Relaxed crystal structures

La4FeCo3Si4 (P-42m), relaxed in r2SCAN:
{"group": "P-42m", "cell": {"a": 5.78, "c": 7.225}, "sites": [["Fe", "1a", 0, 0, 0], ["Co", "1d", 0.5, 0.5, 0], ["Co", "2e", 0.5, 0, 0], ["Si", "4n", 0.2501, 0.2501, 0.1578], ["La", "4n", 0.2519, 0.2519, 0.6921]]}

Ce4FeCo3Si4 (P-42m), relaxed in r2SCAN:
{"group": "P-42m", "cell": {"a": 5.706, "c": 6.841}, "sites": [["Fe", "1a", 0, 0, 0], ["Co", "1d", 0.5, 0.5, 0], ["Co", "2e", 0.5, 0, 0], ["Si", "4n", 0.2495, 0.2495, 0.171], ["Ce", "4n", 0.2515, 0.2515, 0.6811]]}

Th4MnFe3Si4 (P-42m), relaxed in r2SCAN:
{"group": "P-42m", "cell": {"a": 5.819, "c": 6.912}, "sites": [["Mn", "1a", 0, 0, 0], ["Fe", "1d", 0.5, 0.5, 0], ["Fe", "2e", 0.5, 0, 0], ["Si", "4n", 0.2548, 0.2548, 0.179], ["Th", "4n", 0.2526, 0.2526, 0.6852]]}

Pu4MnFe3Si4 (P-42m), relaxed in r2SCAN:
{"group": "P-42m", "cell": {"a": 5.37, "c": 7.406}, "sites": [["Mn", "1a", 0, 0, 0], ["Fe", "1d", 0.5, 0.5, 0], ["Fe", "2e", 0.5, 0, 0], ["Si", "4n", 0.2509, 0.2509, 0.1987], ["Pu", "4n", 0.2499, 0.2499, 0.6418]]}

Th4Fe4AlSi3 (P4mm), relaxed in r2SCAN:
{"group": "P4mm", "cell": {"a": 5.834, "c": 6.891}, "sites": [["Fe", "4d", 0.2543, 0.2543, 0], ["Al", "1a", 0, 0, 0.1794], ["Si", "1b", 0.5, 0.5, 0.1744], ["Si", "2c", 0.5, 0, 0.8336], ["Th", "2c", 0.5, 0, 0.3062], ["Th", "1a", 0, 0, 0.7035], ["Th", "1b", 0.5, 0.5, 0.7021]]}

CeTh3Fe4Si4 (P4mm), relaxed in r2SCAN:
{"group": "P4mm", "cell": {"a": 5.76, "c": 6.916}, "sites": [["Fe", "4d", 0.2506, 0.2506, 0], ["Si", "1a", 0, 0, 0.1672], ["Si", "1b", 0.5, 0.5, 0.1695], ["Si", "2c", 0.5, 0, 0.8285], ["Th", "2c", 0.5, 0, 0.3027], ["Ce", "1a", 0, 0, 0.6934], ["Th", "1b", 0.5, 0.5, 0.6965]]}

Ce2Y2FeCo3Si4 (Cmm2), relaxed in r2SCAN:
{"group": "Cmm2", "cell": {"a": 8.109, "b": 8.083, "c": 6.664}, "sites": [["Fe", "2a", 0, 0, 0], ["Co", "2b", 0, 0.5, 0.001], ["Co", "4c", 0.25, 0.25, -0.0003], ["Si", "4d", 0.2495, 0, 0.1735], ["Si", "4e", 0, 0.2498, 0.819], ["Ce", "4e", 0, 0.2517, 0.3203], ["Y", "4d", 0.2534, 0, 0.6892]]}

CaCe3Co4Si4 (P4mm), relaxed in r2SCAN:
{"group": "P4mm", "cell": {"a": 5.728, "c": 6.763}, "sites": [["Co", "4d", 0.2523, 0.2523, 0], ["Si", "1a", 0, 0, 0.1623], ["Si", "1b", 0.5, 0.5, 0.1684], ["Si", "2c", 0.5, 0, 0.828], ["Ce", "2c", 0.5, 0, 0.3153], ["Ca", "1a", 0, 0, 0.6822], ["Ce", "1b", 0.5, 0.5, 0.6797]]}

CrMnSi2 (P21), relaxed in BEEF-vdW:
{"group": "P2_1", "cell": {"a": 4.592, "b": 4.546, "c": 4.584, "beta": 89.54}, "sites": [["Cr", "2a", 0.1343, 0.136, 0.8917], ["Mn", "2a", 0.3634, 0.8605, 0.3879], ["Si", "2a", 0.8452, 0.844, 0.5916], ["Si", "2a", 0.6492, 0.1533, 0.0955]]}
